Relaxed structures from a DFT study of an O vacancy holding one H in amorphous In-Ga-Zn oxide (In:Ga:Zn = 2:1:2)

They can include metastable forms and reference structures, such as a clean host or a free molecule. Learned potentials proposed many of the starting structures, and made any amorphous part.

A periodic cell (Ga14HIn28O90Zn28, charge +1), relaxed in HSE06:
161
Lattice="12.7405 0 0 0 12.7405 0 0 0 12.7405" pbc="T T T"
O 6.001 7.348 0.036
Ga 8.069 11.709 0.302
O 2.32 12.636 0.333
Ga 3.609 1.208 0.574
In 1.73 4.679 0.64
O 1.302 9.613 0.577
O 12.668 3.604 0.682
In 11.166 5.418 0.692
O 11.952 12.02 0.674
H 5.108 0.279 0.754
O 3.15 3.019 0.872
Ga 8.282 2.386 1.026
O 0.377 6.462 1.001
O 9.727 7.166 1.041
Zn 4.267 7.68 0.966
O 10.125 1.819 1.196
In 7.646 6.647 1.243
O 7.784 0.519 1.331
In 4.835 4.243 1.406
O 3.401 5.919 1.381
O 9.403 10.895 1.356
O 8.7 4.154 1.823
O 6.401 2.714 1.905
In 0.224 10.729 2.027
O 7.615 8.587 2.136
In 10.195 0.019 2.23
In 9.661 8.958 2.194
O 6.335 5.491 2.303
In 5.984 0.658 2.466
O 11.785 8.983 2.463
O 3.823 1.073 2.551
In 12.556 3.254 2.735
O 11.281 4.923 2.69
O 4.505 8.573 2.663
Zn 0.095 7.218 2.769
O 1.587 4.36 2.951
Ga 7.148 4.012 3.104
O 0.903 1.558 3.206
O 5.309 11.513 3.224
Zn 3.346 12.076 3.211
O 1.91 10.799 3.345
Ga 9.854 3.901 3.372
In 6.223 9.435 3.4
O 11.63 11.752 3.375
In 2.668 2.537 3.467
O 4.266 3.883 3.523
In 2.998 5.833 3.472
Zn 2.924 9.101 3.549
O 1.805 7.533 3.685
O 8.383 2.854 3.946
O 8.938 12.714 3.931
O 11.092 2.505 4.04
Zn 12.535 0.43 4.231
O 9.59 9.108 4.343
Zn 11.543 9.182 4.505
O 9.532 5.314 4.641
O 12.148 7.205 4.61
Zn 8.999 10.969 4.655
O 6.109 1.253 4.804
O 6.59 4.412 4.902
O 6.577 7.912 5.024
O 7.056 10.581 4.991
O 3.395 12.502 5.186
In 8.284 1.306 5.332
In 5.043 2.997 5.328
O 3.646 5.985 5.38
Ga 11.058 6 5.402
In 5.452 12.017 5.392
Zn 1.05 7.864 5.551
O 3.068 9.348 5.605
In 1.902 11.093 5.633
O 0.134 9.802 5.748
O 2.893 2.688 5.751
In 5.705 6.147 5.799
In 8.528 7.879 5.822
Zn 11.221 2.795 5.936
Zn 8.341 4.421 5.911
O 0.414 12.627 5.939
O 11.909 4.636 6.244
O 9.955 11.342 6.378
O 9.309 2.77 6.565
Zn 2.942 4.66 6.63
O 10.308 7.225 6.586
Zn 6.168 9.257 6.56
In 1.803 1.242 6.945
O 7.687 6.06 6.868
O 7.532 0.067 7.018
O 4.917 4.355 6.994
O 5.341 10.862 7.101
In 11.873 11.153 7.112
Ga 3.281 8.428 7.166
O 12.622 2.304 7.253
O 1.782 7.39 7.274
O 5.005 7.615 7.28
O 7.994 9.307 7.355
Ga 8.447 11.158 7.389
O 2.233 11.941 7.705
Ga 12.737 4.22 7.83
O 1.773 4.624 8.113
O 6.955 2.708 8.178
O 4.7 0.66 8.299
Ga 6.493 0.899 8.364
In 11.103 7.728 8.375
Zn 8.897 2.851 8.492
O 11.897 9.548 8.51
Ga 5.766 4.051 8.563
In 4.041 11.312 8.59
Zn 8.271 6.077 8.726
O 12.216 6.047 8.798
O 3.41 9.295 8.775
O 12.178 12.316 8.783
Ga 5.247 7.25 9.059
In 11.718 1.498 9.179
O 1.892 1.574 9.209
In 1.53 6.469 9.155
O 8.726 11.099 9.178
O 9.675 1.339 9.395
O 6.328 5.694 9.37
Zn 1.309 12.367 9.379
O 12.145 3.541 9.485
O 9.334 7.553 9.466
Zn 8.113 9.225 9.518
O 9.145 4.494 9.552
Zn 3.76 1.625 9.727
O 4.653 3.392 9.812
O 3.671 6.604 9.861
O 6.21 8.536 9.881
O 6.959 0.423 10.089
Ga 8.752 12.664 10.13
Zn 12.67 9.887 10.187
Zn 11.226 5.048 10.301
Zn 1.089 2.979 10.497
O 1.217 8.069 10.549
Zn 3.156 8.495 10.517
O 4.045 11.462 10.647
Zn 3.704 4.79 10.823
O 1.072 11.255 10.908
O 12.565 1.538 11.23
O 1.845 4.607 11.235
Zn 5.539 12.472 11.344
Ga 8.748 4.242 11.374
Zn 6.31 5.99 11.409
Zn 5.837 2.797 11.483
O 4.487 1.418 11.588
O 11.406 6.538 11.601
In 9.683 7.737 11.616
O 8.297 9.226 11.582
O 11.363 9.293 11.668
O 9.328 12.223 11.787
O 8.194 5.925 11.905
In 6.195 9.216 11.873
O 7.723 2.86 12.002
O 10.453 4.028 11.968
O 5.206 4.576 12.11
Zn 0.53 0.035 12.225
O 3.975 9.042 12.189
In 2.722 10.777 12.188
In 0.211 8.043 12.397
Zn 10.708 10.957 12.352
Zn 11.371 2.356 12.532
O 6.433 11.164 12.507

A periodic cell (Ga14HIn28O90Zn28, charge +1), relaxed in r2SCAN:
161
Lattice="12.7405 0 0 0 12.7405 0 0 0 12.7405" pbc="T T T"
O 6.056 7.33 0.135
Ga 8.104 11.342 0.087
O 2.332 12.589 0.304
Ga 3.538 1.198 0.615
O 1.227 9.608 0.573
O 11.982 12.119 0.68
Ga 8.167 2.059 0.82
In 1.608 4.616 0.802
In 11.042 5.446 0.763
O 3.073 2.964 1.016
O 12.449 3.67 1.034
O 9.818 7.381 0.982
Zn 4.306 7.553 1.046
O 7.752 0.257 1.114
O 0.264 6.442 1.116
O 9.993 1.823 1.159
In 7.746 6.549 1.334
O 9.487 10.841 1.268
In 4.848 4.174 1.376
O 3.392 5.817 1.402
O 9.143 4.863 1.584
O 6.6 2.547 1.834
In 0.261 10.795 2.042
In 10.178 12.725 2.166
O 7.63 8.455 2.297
In 9.654 9.003 2.259
O 4.098 0.877 2.371
O 6.392 5.276 2.358
O 11.806 9.073 2.47
In 6.26 0.426 2.582
Zn 0.031 7.348 2.818
O 4.436 8.248 2.847
O 5.405 11.253 2.865
In 12.536 3.241 3.111
O 1.694 4.319 3.075
Zn 3.58 11.901 3.139
O 1.029 1.536 3.276
Ga 9.544 4.489 3.31
O 1.984 10.813 3.336
In 2.855 2.434 3.407
Ga 6.691 3.725 3.378
O 11.333 4.922 3.426
O 11.595 11.702 3.403
O 4.633 3.538 3.549
In 2.978 5.979 3.465
In 6.154 9.341 3.456
Zn 2.926 9.105 3.626
O 8.72 12.71 3.742
O 8.453 3.094 3.766
O 1.722 7.6 3.777
O 11.175 1.974 4.21
Zn 12.452 0.456 4.264
O 9.568 9.236 4.39
Zn 11.528 9.485 4.468
O 12.008 7.402 4.622
O 6.287 1.251 4.672
O 9.205 5.761 4.682
Zn 8.841 11.027 4.654
O 6.538 7.918 5.112
O 6.905 10.664 5.072
O 3.594 12.498 5.051
In 8.45 1.437 5.163
O 6.548 4.22 5.207
O 3.683 5.9 5.336
Ga 11.033 6.01 5.261
Zn 0.866 7.938 5.601
O 3.255 9.466 5.639
In 2.024 11.187 5.623
O 2.831 2.731 5.747
In 5.015 2.771 5.733
O 0.209 9.893 5.726
In 5.549 12.215 5.746
In 8.549 7.812 5.774
Zn 11.192 2.782 5.921
In 5.69 6.107 5.904
O 0.477 12.641 5.942
Zn 8.328 4.541 6.038
O 11.8 4.644 6.222
O 9.986 11.449 6.297
O 9.278 2.878 6.522
Zn 2.876 4.694 6.614
O 10.285 7.134 6.639
Zn 6.178 9.321 6.612
O 7.637 0.144 6.933
In 1.661 1.373 6.909
O 7.611 6.099 7.008
Ga 3.271 8.419 7.128
In 11.896 11.202 7.102
O 4.799 4.441 7.198
O 1.779 7.366 7.176
O 5.02 1.305 7.326
O 12.527 2.352 7.293
O 4.978 7.626 7.329
O 8.046 9.337 7.323
Ga 8.496 11.191 7.348
O 5.494 10.948 7.423
O 2.392 12.012 7.695
Ga 12.637 4.301 7.832
O 1.704 4.639 8.1
Ga 6.633 1.069 8.237
O 7.074 2.884 8.357
In 11.03 7.792 8.38
Zn 9.004 3 8.501
O 11.956 9.573 8.475
Ga 5.745 4.091 8.696
O 12.185 6.1 8.788
Zn 8.245 6.159 8.832
O 3.266 9.183 8.816
In 4.004 11.137 8.792
O 12.224 12.368 8.791
O 1.904 1.649 9.12
Zn 3.848 1.626 9.07
In 1.5 6.529 9.092
Ga 5.201 7.218 9.103
O 8.77 11.131 9.142
In 11.709 1.543 9.242
O 9.657 1.392 9.349
Zn 1.361 12.411 9.313
O 12.158 3.592 9.516
O 6.299 5.704 9.503
O 9.27 7.689 9.528
Zn 8.031 9.318 9.502
H 4.39 0.196 9.562
O 9.235 4.613 9.567
O 6.91 0.424 9.95
O 4.62 3.22 9.877
O 3.616 6.519 9.881
O 6.19 8.518 9.898
Ga 8.737 12.709 10.079
Zn 0.004 9.888 10.16
Zn 11.256 5.117 10.337
Zn 1.128 3.003 10.45
O 1.162 8.064 10.566
Zn 3.106 8.385 10.6
Zn 3.65 4.717 10.88
O 4.282 10.964 10.852
O 1.172 11.279 10.85
O 12.597 1.602 11.292
Zn 5.561 12.393 11.278
Ga 8.81 4.284 11.393
O 1.825 4.516 11.401
Zn 5.849 2.713 11.465
Zn 6.32 5.984 11.509
O 11.367 6.59 11.631
In 9.64 7.889 11.644
O 11.374 9.368 11.595
O 8.207 9.441 11.669
O 9.343 12.217 11.714
O 7.761 2.86 11.91
O 10.531 4.02 11.921
O 8.228 5.973 11.888
In 6.002 9.224 11.871
O 5.198 4.513 12.093
Zn 0.571 0.044 12.168
O 4.915 1.222 12.177
O 3.855 8.803 12.32
In 2.718 10.665 12.251
Zn 10.806 11.039 12.303
In 0.115 8.014 12.423
Zn 11.383 2.397 12.634
O 6.323 11.128 12.579

A periodic cell (Ga14HIn28O90Zn28, charge +1), relaxed in HSE06:
161
Lattice="12.7405 0 0 0 12.7405 0 0 0 12.7405" pbc="T T T"
O 6.057 7.311 0.144
Ga 8.075 11.405 0.123
O 2.319 12.596 0.298
Ga 3.521 1.202 0.613
O 1.225 9.602 0.564
In 11.043 5.457 0.749
O 11.969 12.078 0.677
Ga 8.156 2.043 0.829
In 1.606 4.614 0.817
O 3.079 2.971 1.035
O 9.813 7.395 0.973
O 7.688 0.263 1.123
O 12.439 3.688 1.054
O 0.254 6.448 1.11
Zn 4.304 7.579 1.051
O 9.975 1.781 1.153
In 7.755 6.55 1.333
O 9.453 10.853 1.282
In 4.837 4.195 1.388
O 3.388 5.83 1.424
O 9.177 4.898 1.61
O 6.608 2.546 1.851
In 0.262 10.779 2.043
In 9.644 9.008 2.249
In 10.214 12.712 2.177
O 6.404 5.265 2.338
O 7.63 8.449 2.294
O 4.077 0.876 2.366
O 11.791 9.081 2.479
In 6.212 0.452 2.586
Zn 0.027 7.358 2.818
O 4.452 8.293 2.84
O 5.424 11.259 2.824
In 12.545 3.257 3.122
O 1.695 4.329 3.073
Zn 3.594 11.883 3.135
O 1.043 1.567 3.267
Ga 9.564 4.51 3.328
O 1.983 10.811 3.327
In 2.858 2.445 3.393
Ga 6.701 3.732 3.372
In 6.168 9.354 3.443
O 11.635 11.73 3.386
O 4.636 3.518 3.546
O 11.349 4.922 3.48
In 2.959 5.978 3.474
Zn 2.928 9.106 3.63
O 8.462 3.124 3.78
O 1.728 7.598 3.763
O 8.782 12.722 3.758
O 11.214 2.003 4.224
Zn 12.48 0.478 4.263
O 9.554 9.232 4.373
Zn 11.513 9.448 4.484
O 12.028 7.4 4.635
O 6.3 1.243 4.662
O 9.215 5.774 4.696
Zn 8.843 11.032 4.664
O 6.897 10.667 5.049
O 3.626 12.453 5.043
In 8.445 1.444 5.145
O 6.545 7.915 5.112
O 6.535 4.224 5.194
O 3.702 5.874 5.318
Ga 11.04 6.022 5.276
Zn 0.889 7.976 5.593
O 3.206 9.454 5.646
In 2.03 11.198 5.62
In 5.017 2.774 5.719
O 0.201 9.915 5.722
O 2.837 2.713 5.758
In 8.544 7.814 5.774
In 5.565 12.218 5.75
Zn 11.182 2.802 5.937
In 5.694 6.109 5.904
O 0.503 12.651 5.941
Zn 8.321 4.537 6.019
O 11.763 4.662 6.272
O 9.998 11.418 6.311
O 9.259 2.861 6.517
Zn 2.89 4.677 6.618
O 10.29 7.179 6.624
Zn 6.188 9.325 6.6
O 7.64 0.127 6.933
In 1.648 1.381 6.923
O 7.611 6.092 7.003
Ga 3.277 8.42 7.136
In 11.904 11.2 7.101
O 4.812 4.434 7.191
O 1.783 7.378 7.173
O 5.041 1.312 7.288
O 12.53 2.364 7.304
O 4.973 7.614 7.325
O 8.043 9.342 7.318
O 5.472 10.939 7.401
Ga 8.511 11.187 7.361
O 2.398 12.014 7.696
Ga 12.643 4.306 7.848
O 1.7 4.671 8.095
Ga 6.628 1.057 8.23
O 7.066 2.871 8.371
In 11.029 7.793 8.372
Zn 8.992 2.972 8.505
O 11.952 9.569 8.472
Ga 5.747 4.086 8.693
Zn 8.244 6.138 8.831
O 12.187 6.117 8.801
O 3.281 9.176 8.817
In 3.998 11.129 8.771
O 12.233 12.391 8.756
O 1.912 1.649 9.117
Zn 3.852 1.633 9.065
In 1.496 6.558 9.071
Ga 5.195 7.212 9.099
O 8.781 11.123 9.147
In 11.712 1.545 9.247
Zn 1.359 12.406 9.311
O 9.671 1.378 9.359
H 4.478 0.209 9.489
O 12.165 3.591 9.523
O 6.289 5.7 9.503
O 9.284 7.663 9.517
Zn 8.04 9.302 9.512
O 9.226 4.59 9.577
O 6.92 0.413 9.935
O 4.622 3.229 9.874
O 3.609 6.52 9.878
O 6.167 8.515 9.899
Ga 8.736 12.698 10.079
Zn 12.73 9.876 10.165
Zn 11.245 5.112 10.331
Zn 1.117 2.989 10.473
O 1.172 8.055 10.573
Zn 3.119 8.383 10.608
O 4.185 11.043 10.823
O 1.139 11.282 10.85
Zn 3.643 4.718 10.877
O 12.579 1.595 11.297
Zn 5.535 12.393 11.256
Ga 8.807 4.268 11.401
O 1.837 4.478 11.443
Zn 5.834 2.713 11.481
Zn 6.32 5.96 11.518
O 11.368 6.583 11.635
In 9.649 7.865 11.634
O 11.373 9.349 11.602
O 8.219 9.377 11.636
O 9.319 12.205 11.719
O 7.755 2.857 11.93
O 10.525 4.022 11.932
O 8.224 5.95 11.901
In 6.053 9.178 11.881
O 5.183 4.507 12.109
Zn 0.546 0.029 12.174
O 4.895 1.22 12.176
In 2.695 10.677 12.239
O 3.885 8.842 12.311
Zn 10.767 11.01 12.314
In 0.118 8.01 12.415
O 6.337 11.1 12.502
Zn 11.374 2.407 12.65

A periodic cell (Ga14HIn28O90Zn28, charge +1), relaxed in r2SCAN:
161
Lattice="12.7405 0 0 0 12.7405 0 0 0 12.7405" pbc="T T T"
O 6.023 7.307 0.077
Ga 8.013 11.711 0.324
Ga 3.588 1.211 0.402
O 2.332 12.549 0.461
O 12.704 3.601 0.603
O 1.267 9.629 0.575
In 1.726 4.772 0.656
In 11.181 5.437 0.691
O 11.929 12.074 0.731
O 3.152 3.026 0.972
O 0.357 6.506 0.998
Zn 4.301 7.678 1.002
Ga 8.26 2.447 1.071
O 9.768 7.167 1.062
O 7.746 0.552 1.313
O 10.102 1.905 1.284
In 7.691 6.563 1.315
O 3.439 5.927 1.383
O 9.363 10.921 1.397
In 4.874 4.236 1.458
O 8.668 4.279 1.861
O 6.456 2.735 1.977
In 0.231 10.768 2.062
O 7.645 8.544 2.164
In 9.679 8.97 2.219
In 10.16 0.058 2.276
O 4.055 0.933 2.302
O 6.304 5.518 2.44
O 11.804 8.993 2.493
In 6.169 0.694 2.688
In 12.6 3.181 2.672
O 11.322 4.852 2.684
O 4.544 8.601 2.675
Zn 0.131 7.235 2.776
O 1.605 4.317 2.916
O 0.958 1.448 3.068
Zn 3.46 11.977 3.086
Ga 7.144 4.03 3.218
O 5.44 11.492 3.204
In 2.761 2.409 3.295
O 1.959 10.753 3.329
Ga 9.88 3.89 3.364
In 6.277 9.434 3.438
O 11.578 11.763 3.436
O 4.286 3.835 3.543
In 3.016 5.757 3.488
Zn 2.945 9.047 3.553
O 1.843 7.48 3.683
O 8.432 2.825 3.921
O 8.763 12.723 3.904
O 11.158 2.392 4.03
Zn 12.491 0.507 4.218
O 9.621 9.136 4.387
Zn 11.575 9.135 4.53
O 12.212 7.183 4.638
O 9.581 5.276 4.678
Zn 9.01 10.995 4.664
O 6.091 1.287 4.867
O 6.6 4.335 5.033
O 6.633 7.916 5.066
O 7.084 10.572 5.084
O 3.455 12.393 5.057
O 3.755 6.041 5.346
In 8.262 1.325 5.399
Ga 11.115 5.982 5.439
In 4.909 3.036 5.46
In 5.483 12.004 5.454
O 2.867 2.478 5.561
Zn 1.155 7.847 5.598
In 1.929 11.058 5.596
O 2.96 9.204 5.668
O 0.159 9.752 5.76
Zn 11.206 2.78 5.911
In 5.779 6.148 5.853
In 8.59 7.903 5.88
O 0.393 12.594 5.895
Zn 8.384 4.439 5.987
O 11.963 4.596 6.247
O 9.931 11.453 6.376
O 9.313 2.777 6.588
O 10.367 7.206 6.63
Zn 6.199 9.242 6.617
In 1.758 1.228 6.848
Zn 2.91 5.244 6.846
O 7.733 6.075 6.92
O 7.465 0.057 7.057
O 4.821 4.428 7.132
O 5.291 10.807 7.142
In 11.867 11.127 7.058
O 12.503 2.241 7.254
O 1.95 7.139 7.34
O 5.05 7.611 7.347
Ga 3.303 8.411 7.286
O 8.031 9.323 7.412
Ga 8.45 11.183 7.421
O 2.237 11.827 7.646
Ga 0.011 4.128 7.854
O 6.947 2.709 8.154
O 1.804 4.489 8.165
O 4.643 0.691 8.267
Ga 6.442 0.918 8.408
Zn 8.896 2.841 8.513
In 11.153 7.679 8.458
O 11.849 9.541 8.496
Ga 5.745 4.01 8.649
In 4.036 11.32 8.658
O 12.223 5.959 8.82
Zn 8.291 6.075 8.782
O 3.422 9.292 8.882
O 12.107 12.162 8.869
O 1.711 1.469 8.971
Ga 5.328 7.222 9.123
In 11.742 1.428 9.189
O 8.725 11.133 9.22
Zn 1.331 12.292 9.312
O 9.667 1.333 9.405
O 6.375 5.637 9.445
In 1.53 6.232 9.405
Zn 3.552 1.684 9.547
O 9.326 7.569 9.503
O 12.196 3.488 9.554
O 9.169 4.48 9.567
Zn 8.127 9.257 9.553
O 4.715 3.225 9.94
O 3.777 6.534 9.914
O 6.258 8.544 9.924
O 6.893 0.446 10.14
Zn 12.259 10.349 10.147
Ga 8.706 12.702 10.177
Zn 11.213 5.002 10.314
O 1.312 7.887 10.634
Zn 3.167 8.398 10.58
Zn 1.026 2.902 10.674
O 4.002 11.71 10.707
Zn 3.795 4.763 10.864
O 1.032 11.3 10.915
O 1.882 4.715 11.205
O 12.445 1.447 11.272
O 2.695 1.962 11.39
Ga 8.734 4.227 11.384
Zn 6.309 5.924 11.483
O 11.393 6.568 11.572
In 9.646 7.753 11.649
O 8.296 9.304 11.647
O 11.296 9.385 11.645
Zn 5.455 12.71 11.553
Zn 5.796 2.521 11.671
H 2.998 2.796 11.781
O 9.289 12.273 11.839
O 8.207 5.918 11.934
In 6.2 9.228 11.934
O 7.735 2.841 12.035
O 10.445 4.029 11.986
O 5.259 4.435 12.154
O 4.006 9.054 12.205
In 2.697 10.756 12.164
Zn 0.569 0.054 12.285
In 0.172 8.108 12.337
Zn 10.663 11.011 12.442
Zn 11.312 2.335 12.547
O 6.339 11.226 12.566

A periodic cell (Ga14HIn28O90Zn28, charge +1), relaxed in HSE06:
161
Lattice="12.7405 0 0 0 12.7405 0 0 0 12.7405" pbc="T T T"
O 6.013 7.332 0.065
Ga 3.582 1.221 0.391
Ga 8.005 11.724 0.357
O 2.347 12.544 0.434
O 12.702 3.613 0.629
O 1.271 9.616 0.55
In 1.726 4.777 0.66
In 11.18 5.446 0.689
O 11.947 12.025 0.717
O 3.152 3.044 0.962
O 0.36 6.509 0.989
Zn 4.293 7.699 1.002
Ga 8.272 2.417 1.08
O 9.74 7.181 1.062
O 7.706 0.549 1.343
O 10.1 1.83 1.258
In 7.666 6.626 1.294
O 3.441 5.933 1.394
O 9.359 10.92 1.417
In 4.873 4.248 1.455
O 8.696 4.197 1.876
O 6.439 2.738 1.988
In 0.236 10.723 2.041
O 7.641 8.569 2.176
In 9.675 8.967 2.232
In 10.194 0.032 2.288
O 4.016 0.946 2.301
O 6.343 5.51 2.393
O 11.793 8.977 2.499
In 6.112 0.721 2.678
In 12.595 3.234 2.696
O 11.315 4.905 2.675
O 4.543 8.626 2.676
Zn 0.118 7.209 2.786
O 1.607 4.336 2.918
O 0.948 1.504 3.07
Zn 3.45 11.971 3.08
Ga 7.155 4.028 3.2
O 5.438 11.513 3.187
In 2.754 2.43 3.282
O 1.946 10.745 3.32
Ga 9.887 3.908 3.383
In 6.27 9.448 3.432
O 11.625 11.755 3.409
O 4.274 3.843 3.528
In 3.017 5.762 3.488
Zn 2.934 9.04 3.559
O 1.84 7.468 3.68
O 8.851 12.738 3.941
O 11.141 2.49 4.024
O 8.416 2.872 3.997
Zn 12.588 0.448 4.188
O 9.615 9.13 4.388
Zn 11.572 9.121 4.538
O 9.587 5.298 4.684
O 12.22 7.18 4.663
Zn 9.007 10.994 4.688
O 6.083 1.284 4.866
O 6.567 4.364 5.006
O 3.456 12.356 5.045
O 6.637 7.925 5.07
O 7.07 10.584 5.055
O 3.769 6.026 5.336
In 8.255 1.325 5.398
In 4.904 3.054 5.436
In 5.475 12.005 5.431
O 2.885 2.446 5.547
Ga 11.109 5.993 5.462
Zn 1.16 7.853 5.601
In 1.936 11.05 5.607
O 2.939 9.194 5.675
In 5.784 6.16 5.849
O 0.156 9.769 5.763
Zn 11.19 2.795 5.923
Zn 8.368 4.42 5.947
In 8.582 7.905 5.885
O 0.418 12.593 5.901
O 11.943 4.61 6.281
O 9.947 11.414 6.399
O 9.302 2.766 6.602
O 10.359 7.23 6.633
Zn 6.202 9.256 6.61
In 1.757 1.234 6.846
Zn 2.928 5.261 6.864
O 7.734 6.069 6.909
O 7.488 0.059 7.063
O 4.825 4.415 7.125
O 5.278 10.817 7.114
In 11.877 11.12 7.067
O 12.505 2.243 7.254
O 1.961 7.136 7.344
O 5.046 7.609 7.342
Ga 3.305 8.41 7.288
O 8.026 9.334 7.402
Ga 8.466 11.188 7.439
O 2.252 11.827 7.64
Ga 0.014 4.121 7.861
O 6.945 2.706 8.171
O 1.794 4.508 8.172
O 4.661 0.679 8.287
Ga 6.454 0.913 8.409
Zn 8.895 2.825 8.528
In 11.143 7.681 8.457
O 11.859 9.529 8.495
Ga 5.743 4.006 8.643
In 4.042 11.32 8.641
O 12.214 5.976 8.839
Zn 8.291 6.053 8.775
O 3.427 9.297 8.871
O 12.119 12.172 8.851
O 1.729 1.473 8.952
Ga 5.326 7.216 9.113
In 11.745 1.426 9.191
O 8.723 11.126 9.232
Zn 1.334 12.298 9.295
O 9.68 1.316 9.416
O 6.367 5.636 9.438
In 1.517 6.238 9.402
Zn 3.562 1.693 9.545
O 12.192 3.484 9.55
O 9.329 7.554 9.5
O 9.16 4.468 9.592
Zn 8.126 9.242 9.552
O 4.715 3.238 9.938
O 3.776 6.535 9.903
O 6.246 8.541 9.915
O 6.907 0.443 10.137
Zn 12.291 10.314 10.149
Ga 8.71 12.693 10.189
Zn 11.198 4.997 10.312
O 1.311 7.878 10.633
Zn 3.167 8.393 10.566
Zn 1.022 2.908 10.679
O 4.004 11.689 10.686
Zn 3.784 4.763 10.857
O 1.047 11.294 10.897
O 1.876 4.721 11.22
O 12.448 1.448 11.269
O 2.69 1.977 11.389
Ga 8.734 4.224 11.412
Zn 6.306 5.925 11.485
Zn 5.468 12.671 11.53
O 11.38 6.566 11.588
In 9.647 7.744 11.645
O 8.288 9.263 11.637
O 11.304 9.373 11.644
Zn 5.791 2.537 11.689
H 2.976 2.803 11.801
In 6.195 9.232 11.91
O 9.268 12.249 11.851
O 10.447 4.034 12.002
O 8.197 5.912 11.95
O 7.735 2.84 12.056
In 2.698 10.758 12.149
O 5.247 4.45 12.158
O 4 9.066 12.191
Zn 0.565 0.035 12.273
In 0.175 8.095 12.33
Zn 10.645 10.992 12.449
Zn 11.325 2.341 12.56
O 6.354 11.205 12.565
